Relaxed structures: amorphous Ge29Si21In8Te42

A learned potential made each cell by melting and quenching, and DFT then relaxed it at 0 K.

A cell of the glass, with its volume free (29 Ge, 8 In, 21 Si and 42 Te atoms), relaxed in r2SCAN+rVV10:
100
Lattice="14.3992 0 0 0 14.3992 0 0 0 14.3992" pbc="T T T"
Ge 2.864 4.431 0.031
Si 10.204 0.29 0.06
Te 3.353 8.819 0.371
Te 8.324 9.102 0.361
Ge 3.63 11.475 0.418
Ge 13.802 2 0.47
In 14.197 7.253 0.832
Si 1.331 3.088 1.323
Te 7.037 5.063 1.528
Ge 4.439 5.239 1.854
Ge 1.03 9.391 1.853
Te 10.61 5.109 1.971
Te 5.766 11.718 2.014
Si 14.311 12.966 1.987
Si 12.351 11.554 2.118
In 10.075 7.903 2.309
Ge 10.408 0.586 2.412
Ge 2.543 1.262 2.433
In 6.225 8.905 2.438
Ge 12.516 1.882 2.553
Te 2.255 12.238 2.59
Te 0.382 5.019 2.758
Te 4.626 2.973 3.212
Te 8.103 1.393 3.301
Te 12.477 9.273 3.261
Ge 4.383 7.153 3.396
Ge 12.404 4.063 3.685
Te 10.686 12.71 3.653
Te 14.224 0.348 3.827
Ge 2.282 8.356 3.894
In 8.923 4.013 4.144
Te 8.334 8.436 4.468
In 7.409 12.676 4.758
Te 3.684 10.214 5.281
Ge 7.819 6.062 5.524
In 3.193 2.657 5.643
Ge 5.407 6.537 5.551
Te 3.829 14.284 5.651
Ge 11.06 3.567 5.763
Te 0.843 7.346 5.944
Ge 11.969 1.207 6.032
Te 0.584 3.581 6.197
Te 14.082 11.632 6.194
Ge 12.507 9.342 6.493
Te 11.4 6.04 6.683
Te 10.129 10.6 6.738
Si 4.94 8.578 6.819
Ge 6.631 1.65 6.928
Te 4.438 4.715 7.197
In 1.663 9.777 7.539
Si 13.727 1.887 7.593
Te 6.744 10.159 7.571
Te 8.201 13.933 7.643
Ge 8.958 6.376 7.77
Si 10.583 0.426 7.864
Ge 1.953 5.744 7.941
Si 3.257 14.355 8.093
Te 8.383 3.609 8.203
Ge 0.911 0.328 8.613
Ge 13.971 12.657 8.62
Te 3.626 7.945 8.886
Te 4.943 1.497 9.119
Si 10.762 11.042 9.105
Si 10.298 2.314 9.236
Te 3.354 12.061 9.161
Si 11.692 13.177 9.202
Si 12.562 2.948 9.361
Te 12.524 9.196 9.39
Si 0.283 10.6 9.687
Ge 6.067 11.89 9.69
Te 13.144 5.336 9.903
Ge 7.585 8.664 10.074
Ge 6.547 4.934 10.465
Te 9.092 10.779 10.935
Ge 0.937 0.928 11.015
Te 2.205 3.229 10.976
Ge 9.556 1.222 11.224
Si 13.06 1.619 11.221
Si 11.56 14.217 11.295
Te 8.954 5.922 11.372
Ge 7.217 0.305 11.552
Te 5.811 10.096 11.75
Ge 3.5 8.642 11.865
Te 0.515 10.648 12.188
Ge 2.912 11.965 12.266
Si 13.281 5.208 12.437
Te 4.96 6.366 12.411
Te 6.391 2.937 12.459
Si 3.863 2.893 12.856
Si 1.648 13.947 12.886
Te 1.283 6.067 13.014
Si 12.674 3 13.052
Te 10.114 2.71 13.437
Te 12.018 7.158 13.373
Si 12.01 13.497 13.477
In 7.514 6.641 13.636
Te 7.937 13.763 13.994
Te 3.644 0.668 14.105
Te 11.551 11.102 14.165
Si 14.151 14.094 14.31

A cell of the glass, with its volume free (29 Ge, 8 In, 21 Si and 42 Te atoms), relaxed in r2SCAN+rVV10:
100
Lattice="14.293 0 0 0 14.293 0 0 0 14.293" pbc="T T T"
Te 0.838 5.227 0.17
Si 3.861 8.558 0.344
Te 11.228 5.623 0.488
In 4.356 13.855 0.706
In 11.381 2.526 0.945
Te 8.178 3.02 0.865
Te 5.218 10.711 0.861
Ge 8.532 12.379 1.004
Te 8.58 8.75 1.422
Si 0.348 9.265 1.371
Si 4.291 4.021 1.793
Ge 10.82 12.986 1.81
Ge 12.291 8.913 1.873
Te 1.591 1.017 1.954
Ge 5.831 5.904 1.977
Si 2.319 8.162 2.103
Te 0.245 11.715 2.141
Si 1.433 6.053 2.521
Ge 9.782 6.488 2.507
Te 5.453 1.902 2.647
Ge 7.056 13.579 2.627
Ge 7.928 4.837 2.733
Si 12.129 11.155 2.814
Si 2.811 4.442 3.501
Te 11.032 0.604 3.64
Te 3.701 12.387 3.59
Ge 11.874 7.251 3.666
Si 1.34 2.663 3.826
Te 13.217 3.447 3.785
Ge 8.424 1.029 3.939
Si 13.88 5.869 3.997
Si 5.31 6.974 4.083
Te 3.531 8.821 4.257
Te 8.101 11.638 4.256
Ge 4.137 0.445 4.608
Si 7.816 3.335 4.638
Ge 1.47 11.421 4.839
Te 7.492 7.745 5.09
Si 4.198 5.243 5.204
Te 11.819 11.19 5.352
Si 2.012 1.182 5.539
Te 0.268 13.676 5.714
Ge 11.807 8.577 5.756
In 5.458 10.988 5.779
Ge 7.98 13.784 5.819
Te 9.81 4.316 5.947
Si 0.357 5.988 6.238
Te 5.909 3.707 6.337
Te 14.27 8.453 6.663
Te 5.561 14.049 6.738
Te 2.752 5.928 7.172
Ge 8.135 6.161 7.221
Te 11.333 0.633 7.444
Te 13.378 4.211 7.606
Te 2.873 11.166 7.696
Te 10.252 7.945 7.755
Te 2.801 1.681 7.896
Ge 9.008 13.68 8.088
Ge 10.368 3.042 8.397
Te 7.181 10.245 8.373
Ge 1.193 13.887 8.929
Ge 1.116 3.523 9.308
Ge 4.683 10.029 9.265
Te 8.101 1.629 9.364
Te 5.028 7.421 9.539
In 1.099 9.272 9.561
In 11.599 5.774 9.776
Ge 8.92 11.663 9.801
Te 13.092 11.607 9.916
In 11.795 14.099 10.175
Te 1.063 6.039 10.534
Te 14.093 1.388 10.616
Ge 11.01 9.781 10.629
Te 5.258 14.149 10.711
Ge 2.839 12.872 10.872
Si 9.719 0.949 11.313
Si 3.288 6.909 11.278
Te 6.198 3.995 11.5
Ge 4.022 10.731 11.524
Te 8.734 7.342 11.618
Ge 7.245 12.437 11.584
Te 10.86 3.098 11.907
Te 12.866 7.933 11.997
Te 2.815 2.518 12.304
Ge 2.713 8.923 12.534
Si 4.606 5.612 12.727
Si 6.116 10.548 12.737
Ge 5.354 1.587 12.911
In 13.386 11.702 12.859
In 8.784 4.799 12.959
Te 10.308 10.867 12.978
Ge 0.382 9.407 13.247
Te 8.216 14.285 13.234
Te 1.749 13.19 13.29
Si 7.33 8.539 13.354
Ge 0.553 1.384 13.622
Si 3.183 4.307 14.035
Te 12.213 14.04 14.029
Ge 10.905 8.384 14.078
Si 5.64 7.099 14.176

A cell of the glass, with its volume free (29 Ge, 8 In, 21 Si and 42 Te atoms), relaxed in r2SCAN+rVV10:
100
Lattice="14.3955 0 0 0 14.3955 0 0 0 14.3955" pbc="T T T"
Te 6.953 2.742 0.147
Te 9.913 14.305 0.528
Te 1.386 4.689 0.6
Te 11.629 7.334 0.685
Te 13.333 11.506 0.658
In 14.088 8.69 0.82
In 8.684 5.327 1.163
Te 5.388 6.668 1.626
Te 6.228 13.305 1.899
Te 14.385 0.691 2.008
Ge 3.374 9.996 2.148
In 7.328 10.746 2.217
Ge 10.332 1.859 2.312
Te 10.113 10.765 2.42
Ge 0.593 3.186 2.51
Ge 9.722 8.085 2.455
Te 4.676 2.827 3.037
Ge 5.442 8.976 3.039
In 0.308 11.454 3.133
Te 1.304 8.691 3.178
Te 12.724 4.335 3.362
Te 3.068 12.296 3.485
Ge 12.266 0.758 3.579
Si 4.849 5.264 3.623
Ge 9.063 4.827 4.109
Te 8.365 1.331 4.172
Ge 2.368 3.237 4.21
Te 2.674 5.764 4.778
Ge 13.283 6.595 4.8
Te 10.515 7.046 4.9
Ge 12.149 2.563 5.25
Te 6.699 5.914 5.293
Te 13.107 10.684 5.364
Te 7.733 10.833 5.431
In 11.907 13.285 5.389
Te 4.566 8.771 5.536
In 9.138 13.298 5.545
Ge 3.148 11.027 5.848
Te 1.354 14.271 5.784
Te 5.4 0.111 5.898
Ge 9.432 3.113 6.022
Ge 1.879 2.359 6.419
Si 13.988 3.027 6.739
Si 7.153 3.768 6.739
Si 0.88 10.825 6.79
Te 13.668 5.478 7.294
Si 5.637 2.107 7.439
Ge 4.543 12.532 7.392
Ge 6.615 11.238 7.772
Si 0.743 12.933 7.832
In 10.595 4.978 7.993
Si 3.535 2.911 8.117
Te 0.997 8.769 8.094
Te 10.241 10.475 8.172
Te 12.74 13.655 8.217
Te 9.072 0.02 8.315
Te 3.24 5.424 8.301
Ge 13.602 1.756 8.763
Te 7.126 5.178 8.86
Si 8.446 12.042 9.104
Si 7.059 1.42 9.198
Ge 10.292 7.854 9.239
Te 5.978 9.094 9.338
Si 4.126 12.902 9.731
Te 11.459 2.618 9.802
Ge 12.364 10.871 9.917
Si 1.806 13.408 9.9
Si 2.794 2.487 10.311
Si 0.902 1.151 10.4
Si 5.762 0.044 10.568
Ge 7.902 3.319 10.605
Si 2.602 4.786 10.692
Ge 1.928 9.282 10.741
Ge 4.183 10.649 10.716
Ge 8.327 8.323 10.757
Te 0.258 5.647 11.003
Ge 9.923 4.925 11.245
Te 12.014 8.434 11.284
Te 0.707 11.703 11.506
Ge 8.589 12.07 11.507
Si 4.48 1.634 11.667
Te 11.166 12.516 11.751
Ge 5.942 3.48 12.18
Te 4.398 5.601 12.282
Si 7.205 13.864 12.335
Ge 10.965 1.339 12.437
Te 8.078 6.395 12.543
Si 8.721 9.904 12.493
Te 14.269 1.073 12.669
In 13.907 3.887 13.058
Ge 4.789 11.062 13.106
Si 8.562 1.243 13.161
Te 1.953 8.251 13.528
Ge 11.036 9.831 13.481
Te 11.042 3.857 13.567
Te 3.589 0.378 13.679
Si 5.594 13.192 13.874
Te 6.668 9.39 13.953
Ge 1.375 12.524 14.096
Si 2.79 10.502 14.298

A cell of the glass, with its volume free (29 Ge, 8 In, 21 Si and 42 Te atoms), relaxed in r2SCAN+rVV10:
100
Lattice="14.3574 0 0 0 14.3574 0 0 0 14.3574" pbc="T T T"
Te 14.249 2.999 0.643
Te 10.565 4.155 0.575
Si 6.517 3.743 0.714
Si 13.893 9.585 0.812
Te 6.057 12.079 0.867
Si 6.537 7.42 1.015
Si 10.42 8.033 1.041
Ge 11.56 10.188 0.957
Te 14.285 7.152 1.216
Si 8.264 8.963 1.217
Ge 14.135 0.363 1.276
Si 5.54 1.725 1.404
Si 3.27 2.061 1.388
Te 4.369 8.597 1.528
Te 9.68 13.921 1.742
Te 2.311 14.162 1.86
Te 0.919 10.882 2.483
Te 6.86 5.423 2.569
Te 2.749 3.977 3.027
Te 10.712 7.046 3.338
Ge 7.283 12.709 3.389
Te 11.441 11.096 3.471
In 12.729 13.781 3.537
Te 7.989 9.89 3.585
Te 5.762 1.057 3.841
Ge 13.394 7.16 3.778
Ge 5.385 9.304 3.823
Te 9.684 3.217 4.25
Ge 13.585 9.731 4.197
Te 4.466 11.759 4.199
Ge 1.274 2.077 4.344
Te 13.528 3.925 4.326
Ge 11.876 1.836 4.758
Ge 8.093 1.391 5.124
Ge 4.431 4.213 5.232
Te 9.293 13.522 5.629
Te 2.934 6.407 5.656
Te 0.181 13.347 5.743
In 5.468 7.579 5.866
Te 7.828 6.241 6.084
Ge 13.939 10.885 6.389
Te 11.496 6.627 6.742
Te 2.511 2.611 6.832
Te 10.081 10.001 6.799
In 4.117 11.1 6.841
Ge 13.361 4.716 7.027
Te 1.712 9.497 7.193
Te 7.107 2.417 7.318
Te 12.008 2.26 7.419
In 4.71 1.292 8.228
Te 5.781 9.244 8.218
Si 12.204 10.637 8.176
In 1.617 5.338 8.28
In 9.596 0.595 8.373
In 0.213 1.287 8.393
Ge 8.201 10.475 8.548
Te 3.231 13.193 8.479
Ge 7.827 5.312 8.575
Te 7.218 12.898 8.669
Si 10.977 7.113 9.172
Ge 0.284 13.071 9.237
Te 5.235 5.177 9.347
Te 11.854 12.829 9.353
Ge 1.474 10.098 9.836
Si 8.738 7.166 9.929
Si 12.316 8.902 9.87
Te 11.955 5.031 10.184
Ge 3.764 11.323 10.384
Te 0.524 3.344 10.498
Te 1.887 7.48 10.491
Si 8.659 9.382 10.635
Ge 10.184 2.112 10.724
Ge 4.558 1.699 10.843
Ge 6.108 12.143 10.93
Si 5.917 3.633 11.237
Ge 13.85 7.914 11.531
Ge 1.064 14.012 11.569
Ge 2.245 1.842 11.743
Ge 8.358 3.637 11.657
Te 10.869 9.948 11.706
Te 9.134 14.224 11.82
Ge 8.705 6.105 12.101
Te 5.186 8.661 12.121
Si 7.129 10.294 12.126
Ge 5.214 14.094 12.175
In 12.433 2.544 12.485
Ge 12.849 5.82 12.64
Te 3.04 12.544 12.698
Te 0.163 10.172 12.799
Si 6.565 6.755 13.135
Ge 5.291 4.74 13.245
Te 13.381 13.814 13.241
Si 10.617 6.413 13.599
Te 2.805 5.361 13.653
Si 2.18 2.935 13.886
Si 8.486 3.072 13.996
Ge 10.362 12.1 14.037
Si 8.553 0.726 14.107
Si 8.136 10.885 14.185
Si 6.328 0.072 14.294

A cell of the glass, with its volume free (29 Ge, 8 In, 21 Si and 42 Te atoms), relaxed in r2SCAN+rVV10:
100
Lattice="14.3951 0 0 0 14.3951 0 0 0 14.3951" pbc="T T T"
Te 6.573 10.094 0.058
Ge 3.907 13.836 0.198
In 12.849 3.443 0.251
In 3.903 4.475 0.263
Te 3.412 7.849 0.317
Si 14.123 7.062 0.367
Te 8.289 14.169 0.351
Te 0.732 0.884 0.529
Ge 11.043 10.073 0.666
Ge 13.168 11.413 0.878
Ge 10.157 7.735 1.337
Ge 2.973 11.695 1.307
Si 4.524 9.827 1.443
Te 9.105 3.541 1.803
Ge 1.257 8.232 1.772
Te 12.322 6.263 1.932
Ge 0.788 10.643 2.07
Te 5.749 1.476 2.27
Te 11.882 13.324 2.338
Te 9.435 10.958 2.57
Si 13.828 0.532 2.668
Te 5.724 5.806 2.83
Te 2.274 3.38 2.899
Si 6.901 3.517 3.11
Te 12.937 2.747 3.685
Si 10.394 2.71 3.85
Si 3.392 5.415 3.849
Si 1.991 7.332 3.844
Te 5.366 9.542 3.837
Te 3.414 13.682 4.079
Ge 0.791 13.772 4.299
Ge 4.147 1.878 4.404
Te 9.45 6.466 4.357
Ge 10.91 9.701 4.43
Ge 0.291 11.358 4.353
Te 9.569 0.397 4.594
Si 3.27 8.852 5.105
Ge 12.347 11.674 5.117
Te 14.322 6.846 5.25
Si 7.365 3.42 5.404
Si 9.582 4.186 5.494
Ge 2.036 10.742 5.924
Si 3.786 5.211 6.149
Te 8.839 10.157 6.149
Si 7.828 1.309 6.26
In 11.993 14.125 6.528
Ge 8.848 7.56 6.645
Te 6.292 13.806 6.572
Ge 3.092 12.872 6.718
Te 2.043 3.496 6.816
Si 5.951 4.662 6.806
Te 0.678 14.322 6.849
Si 3.515 7.385 6.969
Ge 4.112 1.176 7.368
Ge 1.164 7.535 7.476
Te 12.723 2.596 7.61
Si 10.454 3.71 7.631
Te 12.914 10.841 7.642
Si 0.816 9.856 7.751
Te 5.694 10.457 7.78
Si 7.013 6.483 7.859
Te 11.136 7.435 7.942
Ge 8.95 1.942 8.265
Si 5.274 8.049 8.409
Ge 5.405 3.055 8.534
Te 10.014 13.97 8.844
In 10.158 10.168 8.958
Ge 10.354 5.385 9.376
Te 0.054 6.339 9.543
In 1.651 3.961 9.552
Si 7.967 5.405 9.739
Si 7.431 3.086 9.767
Ge 6.55 0.051 9.94
In 4.202 11.623 9.912
Te 3.763 0.101 10.005
Te 1.65 10.286 10.101
Ge 12.449 2.513 10.312
Te 4.22 4.282 10.589
Te 13.28 13.137 10.762
Te 4.989 8.055 10.929
Ge 11.18 0.406 11.132
Te 0.487 1.983 11.117
Ge 12.134 4.915 11.055
Ge 12.017 10.719 11.068
Te 6.715 12.084 11.348
Si 7.162 6.818 11.434
Te 9.208 8.304 11.634
Ge 1.379 7.561 11.721
Te 7.318 1.859 11.97
In 4.301 1.92 12.697
Te 10.327 4.074 12.812
Te 13.42 8.55 12.825
Te 10.158 11.486 12.914
Te 2.591 11.978 13.034
In 14.258 12.983 13.44
Te 0.871 5.188 13.518
Ge 9.577 6.508 13.581
Ge 10.764 14.024 13.705
Te 6.942 5.949 13.771
Ge 6.234 12.686 13.899

A cell of the glass, with its volume free (29 Ge, 8 In, 21 Si and 42 Te atoms), relaxed in r2SCAN+rVV10:
100
Lattice="14.383 0 0 0 14.383 0 0 0 14.383" pbc="T T T"
Te 8.24 9.183 0.038
Te 0.402 6.065 0.164
Si 8.546 5.426 0.274
Te 2.83 10.549 0.828
Si 9.651 3.449 0.86
In 10.71 10.531 0.974
Si 9.368 14.161 0.999
Te 4.976 7.179 1.082
Ge 14.029 8.55 1.079
Te 0.113 13.949 1.174
Te 2.852 2.408 1.327
In 2.818 5.301 1.483
Si 7.354 13.128 1.646
Si 5.347 2.147 1.651
Te 11.506 7.692 1.712
Si 12.784 1.31 1.826
Ge 12.874 5.12 1.872
Si 6.959 5.834 2.008
Si 5.886 0.165 2.818
Ge 10.655 0.795 2.76
Ge 1.203 9.751 2.801
Ge 14.135 11.901 2.902
Si 6.156 3.857 3.024
Te 3.804 13.184 3.178
Ge 9.899 3.071 3.25
Ge 11.714 11.6 3.275
Te 7.797 11.299 3.386
Te 13.938 2.779 3.573
Te 8.207 7.232 3.72
In 1.961 1.019 4.159
Te 2.334 5.481 4.247
Si 7.808 2.921 4.439
Te 4.006 8.888 4.498
Ge 10.965 13.564 4.509
Si 4.446 4.168 4.601
Si 7.123 0.667 4.759
Ge 11.699 3.663 4.914
Te 12.311 6.139 4.921
In 5.181 11.402 5.001
Ge 8.631 13.136 5.145
Te 11.822 9.899 5.27
Te 0.537 12.876 5.295
Ge 6.211 7.78 5.435
Ge 3.627 2.304 5.897
Ge 5.58 5.537 6.134
Te 0.47 8.366 6.218
Si 12.597 13.464 6.274
Te 5.498 0.644 6.685
Te 7.771 4.122 6.674
Ge 10.729 2.476 6.984
Te 0.662 4.235 7.215
In 2.272 10.583 7.221
Si 12.142 11.398 7.315
Ge 8.309 12.127 7.36
Ge 6.039 11.186 7.531
Te 13.106 1.157 7.641
In 12.331 7.011 7.66
Ge 6.942 8.83 7.664
Ge 1.586 6.764 7.934
Ge 3.942 5.655 7.989
Ge 2.983 3.297 8.147
Te 9.77 8.337 8.161
Te 9.078 0.074 8.317
Si 10.111 10.863 8.359
Te 2.171 14.188 8.54
Te 10.924 4.4 8.873
Ge 4.804 12.895 8.942
Te 14.009 10.754 8.989
Te 5.387 7.317 9.507
Ge 3.122 8.823 9.617
In 13.592 4.234 9.686
Te 6.066 2.247 9.991
Te 14.15 7.002 9.999
Ge 0.409 13.023 10.169
Ge 2.824 1.853 10.31
Ge 12.773 0.32 10.361
Ge 6.245 14.058 10.691
Ge 8.747 13.772 10.838
Te 4.312 11.025 10.853
Te 10.137 11.432 10.854
In 8.228 8.881 11.241
Te 0.106 2.199 11.368
Si 2.12 12.086 11.702
Te 9.844 1.626 11.834
Te 10.797 7.228 11.869
Te 2.379 8.068 12.116
Si 5.792 3.386 12.245
Te 3.609 4.641 12.338
Te 7.639 5.151 12.26
Ge 5.145 6.923 12.633
Si 5.377 14.105 12.938
Si 1.521 10.287 13.118
Te 2.827 14.131 13.067
Te 13.422 9.958 13.253
Ge 6.28 1.745 13.897
Te 10.937 12.96 13.876
Te 6.342 12.028 13.992
Si 8.679 1.611 14.083
Si 9.863 7.289 14.143
Te 12.076 3.183 14.365
